Relaxed structures: I41/amd BaCu2O2(100) on P63mc ZnO(11-20)

1 cell of BaCu2O2(100) on 2 of ZnO(11-20), with [010] along [1-100]; the film is strained by +3.8% and −1.7% in the plane and −1.1% along its normal. The learned potential PET-MAD placed the film on the substrate, for up to three pairs of terminations. DFT then relaxed up to 6 Å on each side of the interface, with the rest of the substrate held and the rest of the film rigid, and the same atoms of each slab alone.

The interface (14 Ba, 28 Cu, 84 O and 56 Zn atoms), relaxed in r2SCAN+rVV10:
182
Lattice="0 5.5981 0 -10.4037 0 0 0 0 53.76" pbc="T T F"
O -7.161 0.98 6.652
O -1.96 0.98 6.652
O -9.762 4.628 6.655
O -4.56 4.628 6.655
Zn -5.339 0.711 6.898
Zn -0.137 0.711 6.898
Zn -7.939 4.895 6.9
Zn -2.737 4.895 6.9
Zn -7.803 1.911 8.223
Zn -2.601 1.911 8.223
Zn -5.202 3.692 8.222
Zn 0 3.692 8.222
O -9.773 1.843 8.274
O -4.571 1.843 8.274
O -7.171 3.761 8.273
O -1.97 3.761 8.273
O -7.186 0.95 9.87
Zn -5.211 0.916 9.904
O -1.984 0.95 9.87
Zn -0.009 0.916 9.904
O -9.786 4.651 9.871
Zn -7.811 4.683 9.906
O -4.584 4.651 9.871
Zn -2.61 4.683 9.906
O -9.776 1.866 11.493
Zn -7.801 1.866 11.493
O -4.574 1.866 11.493
Zn -2.599 1.866 11.493
Zn -10.402 3.732 11.493
O -7.175 3.732 11.493
Zn -5.2 3.732 11.493
O -1.974 3.732 11.493
Zn -10.402 0.933 13.109
O -7.175 0.933 13.109
Zn -5.2 0.933 13.109
O -1.974 0.933 13.109
O -9.776 4.665 13.109
Zn -7.801 4.665 13.109
O -4.574 4.665 13.109
Zn -2.599 4.665 13.109
O -9.776 1.866 14.725
Zn -7.801 1.866 14.725
O -4.574 1.866 14.725
Zn -2.599 1.866 14.725
Zn -10.402 3.732 14.725
O -7.175 3.732 14.725
Zn -5.2 3.732 14.725
O -1.974 3.732 14.725
Zn -10.402 0.933 16.341
O -7.175 0.933 16.341
Zn -5.2 0.933 16.341
O -1.974 0.933 16.341
O -9.776 4.665 16.341
Zn -7.801 4.665 16.341
O -4.574 4.665 16.341
Zn -2.599 4.665 16.341
O -9.776 1.866 17.957
Zn -7.801 1.866 17.957
O -4.574 1.866 17.957
Zn -2.599 1.866 17.957
Zn -10.402 3.732 17.957
O -7.175 3.732 17.957
Zn -5.2 3.732 17.957
O -1.974 3.732 17.957
Zn -10.402 0.933 19.573
O -7.175 0.933 19.573
Zn -5.2 0.933 19.573
O -1.974 0.933 19.573
O -9.776 4.665 19.573
Zn -7.801 4.665 19.573
O -4.574 4.665 19.573
Zn -2.599 4.665 19.573
O -9.776 1.866 21.189
Zn -7.801 1.866 21.189
O -4.574 1.866 21.189
Zn -2.599 1.866 21.189
Zn -10.402 3.732 21.189
O -7.175 3.732 21.189
Zn -5.2 3.732 21.189
O -1.974 3.732 21.189
O -7.164 0.916 22.771
Zn -5.189 0.918 22.787
O -1.987 0.924 22.808
Zn -0.019 0.926 22.794
O -9.79 4.659 22.828
Zn -7.818 4.665 22.789
O -4.579 4.652 22.813
Zn -2.603 4.652 22.812
Zn -7.836 1.878 24.325
O -9.8 1.867 24.404
O -4.557 1.87 24.381
Zn -2.582 1.856 24.438
O -7.194 3.726 24.395
Zn -5.216 3.718 24.428
O -1.969 3.72 24.412
Zn -0.002 3.745 24.474
O -7.171 0.904 25.908
Zn -5.198 0.896 25.941
Zn -0.009 0.947 26.04
Zn -7.848 4.67 26.004
O -4.56 4.654 26.033
O -1.982 0.898 26.069
Zn -2.578 4.613 26.068
O -9.816 4.666 26.136
Zn -7.802 2.003 27.342
O -9.691 1.946 27.547
O -7.076 3.763 27.528
O -4.62 1.838 27.556
O -2.061 3.651 27.634
Zn -2.628 1.817 27.652
Zn -5.109 3.795 27.681
Zn -0.147 3.758 27.767
Cu -5.847 1.353 28.861
O -2.404 1.356 29.721
O -10.153 4.131 29.685
O -4.793 4.17 29.698
Cu -3.602 5.562 29.682
Cu -3.529 2.828 29.844
Ba -10.186 1.227 29.894
O -7.372 1.255 29.899
Ba -7.556 4.137 29.974
Cu -0.972 4.085 31.066
Cu -6.255 1.311 31.367
O -2.084 4.101 32.537
Ba -2.289 1.299 32.612
Ba -4.842 4.12 32.62
O -9.957 1.309 32.696
O -4.988 1.321 32.692
Cu -8.767 2.703 32.694
O -7.581 4.109 32.735
Cu -8.764 5.516 32.706
Cu -0.94 4.083 33.975
Cu -6.171 1.337 34.086
Ba -10.117 1.302 35.444
O -2.427 1.302 35.445
O -7.391 1.382 35.444
Cu -3.613 2.708 35.445
O -10.241 4.038 35.446
Ba -7.515 4.123 35.444
O -4.802 4.112 35.445
Cu -3.62 5.51 35.445
Cu -6.216 1.312 36.853
Cu -1.016 4.111 36.85
O -5.039 1.239 38.261
O -10.004 1.313 38.26
Ba -2.314 1.324 38.259
Cu -8.822 2.711 38.26
O -7.629 4.101 38.26
Ba -4.915 4.101 38.259
O -2.19 4.181 38.259
Cu -8.815 5.508 38.26
Cu -6.217 1.312 39.665
Cu -1.014 4.111 39.669
Ba -10.117 1.302 41.074
O -2.427 1.302 41.075
O -7.391 1.382 41.074
Cu -3.613 2.708 41.075
O -10.241 4.038 41.076
Ba -7.515 4.123 41.074
O -4.802 4.112 41.075
Cu -3.62 5.51 41.075
Cu -6.216 1.312 42.483
Cu -1.016 4.111 42.48
O -9.963 1.305 43.949
O -5.082 1.285 43.883
Ba -2.287 1.311 43.922
Ba -4.852 4.101 43.925
Cu -8.747 2.699 43.963
O -7.545 4.106 43.957
O -2.076 4.133 43.967
Cu -8.747 5.511 43.963
Cu -6.605 1.304 45.008
Cu -0.717 4.111 45.231
O -2.364 1.306 46.636
O -9.893 4.091 46.557
O -4.681 4.104 46.626
Ba -10.175 1.31 46.749
O -7.374 1.306 46.748
Cu -3.538 2.694 46.787
Ba -7.389 4.104 46.77
Cu -3.542 5.518 46.785
Cu -5.497 1.308 47.102

The strained slab of I41/amd BaCu2O2(100) alone (14 Ba, 28 Cu and 28 O atoms), relaxed in r2SCAN+rVV10:
70
Lattice="0 5.5981 0 -10.4037 0 0 0 0 30.72" pbc="T T F"
Cu -5.48 1.314 6.559
Cu -3.518 2.688 6.808
Cu -3.519 5.537 6.808
Ba -10.128 1.316 6.891
O -7.339 1.313 6.883
O -2.344 1.313 6.922
Ba -7.343 4.112 6.863
O -9.847 4.112 7.033
O -4.634 4.112 6.955
Cu -0.706 4.114 8.334
Cu -6.579 1.311 8.648
O -9.94 1.313 9.649
Cu -8.724 2.704 9.634
O -7.53 4.114 9.647
O -2.057 4.117 9.601
Cu -8.726 5.521 9.633
Ba -2.282 1.31 9.696
Ba -4.831 4.113 9.702
O -5.038 1.306 9.757
Cu -0.96 4.094 11.066
Cu -6.155 1.336 11.184
Ba -10.12 1.309 12.51
O -2.43 1.31 12.512
O -7.394 1.389 12.511
Cu -3.616 2.716 12.512
O -10.244 4.045 12.512
Ba -7.518 4.13 12.51
O -4.805 4.119 12.511
Cu -3.623 5.517 12.511
Cu -6.219 1.319 13.92
Cu -1.018 4.118 13.917
O -5.042 1.246 15.327
O -10.007 1.32 15.326
Ba -2.317 1.331 15.325
Cu -8.825 2.718 15.326
O -7.632 4.109 15.327
Ba -4.918 4.108 15.325
O -2.193 4.189 15.326
Cu -8.818 5.515 15.327
Cu -6.22 1.319 16.732
Cu -1.017 4.119 16.735
Ba -10.12 1.309 18.14
O -2.43 1.31 18.142
O -7.394 1.389 18.141
Cu -3.616 2.716 18.142
O -10.244 4.045 18.142
Ba -7.518 4.13 18.14
O -4.805 4.119 18.141
Cu -3.623 5.517 18.141
Cu -1.018 4.118 19.547
Cu -6.219 1.319 19.55
O -5.085 1.292 20.95
O -9.966 1.313 21.016
Ba -2.29 1.318 20.988
Cu -8.75 2.706 21.029
O -7.548 4.113 21.024
Ba -4.855 4.108 20.992
O -2.079 4.14 21.033
Cu -8.75 5.518 21.029
Cu -6.608 1.311 22.075
Cu -0.72 4.118 22.298
O -9.896 4.099 23.624
O -2.367 1.313 23.703
O -4.684 4.111 23.692
Ba -10.178 1.317 23.816
O -7.377 1.313 23.815
Ba -7.392 4.111 23.836
Cu -3.541 2.702 23.853
Cu -3.545 5.525 23.851
Cu -5.5 1.315 24.169
